Relaxed crystal structures

InGaTeSe (R3m), relaxed in r2SCAN+rVV10:
{"group": "R3m", "cell": {"a": 4.049, "c": 25.361}, "sites": [["In", "3a", 0, 0, 0], ["Ga", "3a", 0, 0, 0.103], ["Te", "3a", 0, 0, 0.8197], ["Se", "3a", 0, 0, 0.617]]}

PbInTeI (R3m), relaxed in r2SCAN+rVV10:
{"group": "R3m", "cell": {"a": 4.642, "c": 23.815}, "sites": [["In", "3a", 0, 0, 0], ["Pb", "3a", 0, 0, 0.4842], ["Te", "3a", 0, 0, 0.7476], ["I", "3a", 0, 0, 0.2414]]}

BaInTeI (R3m), relaxed in r2SCAN+rVV10:
{"group": "R3m", "cell": {"a": 4.882, "c": 25.15}, "sites": [["In", "3a", 0, 0, 0], ["Ba", "3a", 0, 0, 0.4804], ["Te", "3a", 0, 0, 0.7354], ["I", "3a", 0, 0, 0.2287]]}

CdInTeI (R3m), relaxed in r2SCAN+rVV10:
{"group": "R3m", "cell": {"a": 4.534, "c": 25.484}, "sites": [["In", "3a", 0, 0, 0], ["Cd", "3a", 0, 0, 0.14], ["Te", "3a", 0, 0, 0.7644], ["I", "3a", 0, 0, 0.2523]]}

CdInSeI (R3m), relaxed in r2SCAN+rVV10:
{"group": "R3m", "cell": {"a": 4.287, "c": 25.454}, "sites": [["In", "3a", 0, 0, 0], ["Cd", "3a", 0, 0, 0.1348], ["Se", "3a", 0, 0, 0.7637], ["I", "3a", 0, 0, 0.2475]]}

CdInTeI (R3m), relaxed in r2SCAN+rVV10:
{"group": "R3m", "cell": {"a": 4.556, "c": 24.978}, "sites": [["In", "3a", 0, 0, 0], ["Cd", "3a", 0, 0, 0.4685], ["Te", "3a", 0, 0, 0.7603], ["I", "3a", 0, 0, 0.583]]}

ZnInTeI (R3m), relaxed in r2SCAN+rVV10:
{"group": "R3m", "cell": {"a": 4.321, "c": 24.808}, "sites": [["In", "3a", 0, 0, 0], ["Zn", "3a", 0, 0, 0.4705], ["Te", "3a", 0, 0, 0.7683], ["I", "3a", 0, 0, 0.5789]]}

MgInTeI (R3m), relaxed in r2SCAN+rVV10:
{"group": "R3m", "cell": {"a": 4.493, "c": 25.135}, "sites": [["In", "3a", 0, 0, 0], ["Mg", "3a", 0, 0, 0.4698], ["Te", "3a", 0, 0, 0.7612], ["I", "3a", 0, 0, 0.579]]}

TlInTe2 (R3m), relaxed in r2SCAN+rVV10:
{"group": "R3m", "cell": {"a": 4.473, "c": 25.72}, "sites": [["Tl", "3a", 0, 0, 0], ["In", "3a", 0, 0, 0.494], ["Te", "3a", 0, 0, 0.7768], ["Te", "3a", 0, 0, 0.5991]]}

CdInSeI (R3m), relaxed in r2SCAN+rVV10:
{"group": "R3m", "cell": {"a": 4.309, "c": 24.796}, "sites": [["In", "3a", 0, 0, 0], ["Cd", "3a", 0, 0, 0.4626], ["Se", "3a", 0, 0, 0.7578], ["I", "3a", 0, 0, 0.5777]]}

PbInSeI (R3m), relaxed in r2SCAN+rVV10:
{"group": "R3m", "cell": {"a": 4.381, "c": 24.805}, "sites": [["In", "3a", 0, 0, 0], ["Pb", "3a", 0, 0, 0.8053], ["Se", "3a", 0, 0, 0.4064], ["I", "3a", 0, 0, 0.2264]]}

PbInSeI (R3m), relaxed in r2SCAN+rVV10:
{"group": "R3m", "cell": {"a": 4.448, "c": 23.867}, "sites": [["In", "3a", 0, 0, 0], ["Pb", "3a", 0, 0, 0.4734], ["Se", "3a", 0, 0, 0.7419], ["I", "3a", 0, 0, 0.2322]]}

PbInSeI (Pmmn), relaxed in r2SCAN+rVV10:
{"group": "Pmmn", "origin": 2, "cell": {"a": 4.486, "b": 4.467, "c": 12.771}, "sites": [["Pb", "2a", 0.25, 0.25, 0.113], ["Se", "2a", 0.25, 0.25, 0.8945], ["In", "2b", 0.25, 0.75, 0.6683], ["I", "2b", 0.25, 0.75, 0.399]]}

PbInSeI (Pmn21), relaxed in r2SCAN+rVV10:
{"group": "Pmn2_1", "cell": {"a": 4.443, "b": 12.615, "c": 4.616}, "sites": [["Pb", "2a", 0, 0.1153, 0.03], ["Se", "2a", 0, 0.8951, 0.9597], ["In", "2a", 0, 0.3345, 0.5238], ["I", "2a", 0, 0.6027, 0.5144]]}

PbInSeI (P21/m), relaxed in r2SCAN+rVV10:
{"group": "P2_1/m", "cell": {"a": 6.711, "b": 4.426, "c": 8.757, "beta": 90.6}, "sites": [["Pb", "2e", 0.2395, 0.25, 0.0406], ["In", "2e", 0.3629, 0.25, 0.5944], ["Se", "2e", 0.626, 0.25, 0.1675], ["I", "2e", 0.8885, 0.25, 0.6891]]}
